Computed properties of TaTi2O6 (P312)

TaTi2O6 was modelled from TaTi2O6 (P-31m; itself a constructed crystal) by rearranging the Ti and Ta atoms into a pattern of space group P312.

Method
The geometry is from r2SCAN (VASP, 520 eV cutoff) under symmetry constraints. Values from PBEsol (VASP) and the machine-learned potential SevenNet-l3i5 follow a separate relaxation.

Computing times, on virtual CPUs of a shared Intel Xeon server
Method | k-points | One run
r2SCAN (VASP) | 8×8×7 | not given
r2SCAN (GPAW) | 8×8×7 | 4.7 min on 8 CPUs
PBEsol (VASP) | 8×8×7 | not given
HLE17 (VASP) | 8×8×7 | not given
TPSS (VASP) | 8×8×7 | not given
HSE06 (VASP) | 4×4×4 | not given
SevenNet-l3i5 | n/a | under 1 s on 1 CPU
One run is the wall time to compute the 9-atom cell from scratch, at fixed geometry with those k-points, plus any analysis of its bands, orbitals and charges, which differs between methods.

r2SCAN tends to overstate a metal's moments. r2SCAN often misses the gap of magnetic compounds like this one. The density of states is a broadened average over interpolated bands, and can be 20% or more from the value at the Fermi level itself. The spins were started parallel, and another order may lie lower.

Structure
data_TaTi2O6
_symmetry_space_group_name_H-M 'P312'
_symmetry_Int_Tables_number 149
_cell_length_a 5.058
_cell_length_b 5.058
_cell_length_c 4.392
_cell_angle_alpha 90
_cell_angle_beta 90
_cell_angle_gamma 120
loop_
_atom_site_label
_atom_site_fract_x
_atom_site_fract_y
_atom_site_fract_z
O1 0.0003 0.3333 0.242
Ti1 0.3333 0.6667 0
Ta1 0.6667 0.3333 0
Ti2 0 0 0.5

Properties
Formation energy (eV/atom): r2SCAN gives −3.160, PBEsol gives −2.965, SevenNet-l3i5 gives −2.858
Spin moment per atom (μB): r2SCAN gives 0.11, PBEsol gives 0.08
Volume per atom (Å³): r2SCAN gives 10.81, PBEsol gives 10.66, SevenNet-l3i5 gives 10.93
Bulk modulus (GPa): SevenNet-l3i5 gives 177
Density of states at E_F (states/eV per atom): r2SCAN gives 0.44, PBEsol gives 0.63

It has no band gap in r2SCAN, and the states at the Fermi level are mainly Ti d. PBEsol+DMFT in the program w2dynamics has no result, as it moved more charge than its fixed density allows.

Stability
At 0 K, SevenNet-l3i5 finds no imaginary vibration in a supercell of 72 atoms.